Relaxed point defects in Ba2Sr2As2O (I4/mmm)

Each is one defect in a periodic cell, named by the atoms that it adds and removes. Nearby atoms may have rearranged, and its site needn't be the most stable one. Unless it was free, the lattice is the bulk crystal's, which may come from another functional.

Sr in place of one As atom (As15Ba16O8Sr17, charge +4, atomic moments summing to 0.2 μB), relaxed in r2SCAN+rVV10:
56
Lattice="-9.809 0 0 0 -9.809 0 -4.9045 -4.9045 17.0405" pbc="T T T"
Sr -7.338 -9.773 -0.001
O -9.806 -4.894 0.035
Sr -2.457 -4.861 0.012
Sr -4.905 -2.411 0.045
O -4.902 -9.784 0.064
O -9.81 -9.739 0.081
O -4.906 -4.852 0.105
Sr -9.81 -2.423 0.062
As -7.306 -7.346 2.22
As -2.497 -7.324 2.219
As -7.436 -2.395 2.373
As -2.395 -2.414 2.374
Ba -9.811 -9.374 2.669
Ba -9.787 -5.326 2.742
Ba -4.882 -9.73 2.928
Ba -4.918 -4.902 2.865
Sr -9.825 -2.462 4.22
Ba -2.59 -7.187 5.614
Ba -7.206 -7.21 5.653
Ba -6.88 -2.491 5.753
Ba -2.913 -2.493 5.81
As -9.814 -4.771 6.226
As -4.908 -9.711 6.365
As -4.906 -4.917 6.38
O -7.388 -7.32 8.362
O -2.421 -7.319 8.377
O -7.348 -12.193 8.453
O -2.467 -12.192 8.455
Sr -9.807 -12.281 8.606
Sr -4.9 -7.287 8.612
Sr -9.811 -7.208 8.632
Sr -12.275 -4.863 8.608
Sr -7.346 -4.856 8.591
Sr -7.258 -9.748 8.662
Sr -2.552 -9.741 8.661
Sr -4.913 -12.228 8.828
As -9.811 -9.745 10.642
As -9.812 -4.855 10.749
As -4.906 -9.725 10.802
As -4.908 -4.884 10.79
Ba -12.226 -12.215 11.584
Ba -7.392 -12.229 11.59
Ba -12.252 -7.295 11.588
Ba -7.365 -7.293 11.584
Ba -9.801 -9.753 14.101
Ba -4.91 -9.702 14.12
Ba -9.814 -4.875 14.144
Ba -4.902 -4.923 14.105
As -12.227 -12.216 14.826
As -7.39 -12.212 14.827
As -12.259 -7.317 14.883
As -7.364 -7.317 14.88
Sr -4.908 -12.217 16.754
Sr -7.373 -14.678 17.028
Sr -9.808 -12.225 17.028
Sr -12.255 -9.771 17.025

One O vacancy (As32Ba32O15Sr32, charge +2), relaxed in r2SCAN+rVV10:
111
Lattice="-9.809 -9.809 0 9.809 -9.809 0 0 0 17.0405" pbc="T T T"
Sr 0 -17.036 0.001
Sr -2.464 -14.694 0.001
O 0 -14.724 -0.001
Sr 2.464 -14.694 0.001
Sr -4.887 -12.273 0.001
Sr 0 -12.258 0.001
Sr 4.887 -12.273 0.001
Sr -7.228 -9.81 0
O -4.915 -9.81 0.001
Sr -2.449 -9.809 0
O 0 -9.81 -0.001
Sr 2.449 -9.809 0.001
Sr 7.228 -9.809 0.002
Sr 0 -7.361 0
Sr -4.886 -7.346 0.001
Sr 4.887 -7.346 0.001
O -4.904 -4.905 -0.001
Sr -2.464 -4.925 0
O 0 -4.896 -0.001
Sr 2.464 -4.925 0.001
O 4.905 -4.905 -0.001
Sr 0 -2.583 0.001
As -2.459 -12.269 2.223
As 2.461 -12.268 2.223
As -7.415 -7.418 2.192
As -2.458 -7.351 2.223
As 2.46 -7.351 2.223
As 7.417 -7.416 2.193
As -2.392 -2.395 2.192
As 2.394 -2.393 2.193
Ba 0.002 -9.81 2.944
Ba -4.904 -4.904 2.94
Ba 4.905 -4.906 2.941
Ba 0.002 -14.694 2.972
Ba -4.885 -9.81 2.973
Ba 4.885 -9.81 2.972
Ba 0.002 -4.924 2.973
Ba 0.001 -0.001 3.18
Ba -2.446 -12.253 5.594
Ba 2.444 -12.254 5.592
Ba -2.445 -7.365 5.595
Ba 2.443 -7.365 5.593
Ba -7.332 -7.332 5.599
Ba 7.331 -7.331 5.599
Ba -2.478 -2.478 5.599
Ba 2.477 -2.477 5.6
As -0.001 -14.72 6.292
As -4.913 -9.808 6.292
As 0 -9.81 6.287
As 4.909 -9.809 6.292
As -4.906 -4.904 6.285
As -0.002 -4.898 6.292
As 4.904 -4.905 6.285
As -9.807 -9.809 6.35
Sr 0 -17.151 8.522
Sr -2.452 -14.708 8.521
Sr 2.452 -14.708 8.522
Sr -4.899 -12.26 8.52
O -2.452 -12.261 8.52
Sr 0 -12.258 8.521
O 2.452 -12.261 8.519
Sr 4.899 -12.26 8.522
Sr -7.344 -9.809 8.522
Sr -2.449 -9.809 8.519
Sr 2.449 -9.809 8.522
Sr 7.343 -9.809 8.521
O -7.354 -7.354 8.519
Sr -4.899 -7.358 8.521
O -2.451 -7.358 8.521
Sr 0 -7.361 8.52
O 2.452 -7.358 8.519
Sr 4.899 -7.358 8.522
O 7.354 -7.354 8.518
Sr -2.452 -4.91 8.521
Sr 2.452 -4.91 8.521
O -2.455 -2.456 8.519
Sr 0 -2.467 8.521
O 2.455 -2.455 8.52
As 0.001 -14.721 10.749
As -4.91 -9.809 10.749
As 4.913 -9.81 10.748
As 0.002 -4.899 10.748
As -0.002 -0.001 10.692
As 0 -9.809 10.753
As -4.903 -4.905 10.756
As 4.905 -4.904 10.756
Ba -2.444 -12.254 11.446
Ba 2.445 -12.254 11.443
Ba -2.444 -7.364 11.446
Ba 2.446 -7.365 11.444
Ba -7.331 -7.332 11.438
Ba 7.332 -7.332 11.437
Ba -2.477 -2.477 11.438
Ba 2.478 -2.478 11.439
Ba 0 0 13.856
Ba -0.001 -14.694 14.065
Ba -4.885 -9.809 14.066
Ba -0.002 -9.809 14.095
Ba 4.885 -9.81 14.065
Ba -4.905 -4.906 14.098
Ba -0.002 -4.925 14.066
Ba 4.904 -4.905 14.097
As -2.46 -12.269 14.817
As 2.459 -12.268 14.817
As -7.417 -7.416 14.849
As 2.46 -7.351 14.818
As 7.415 -7.417 14.849
As -2.46 -7.35 14.817
As -2.394 -2.393 14.849
As 2.392 -2.394 14.849
O 4.915 -9.81 17.038
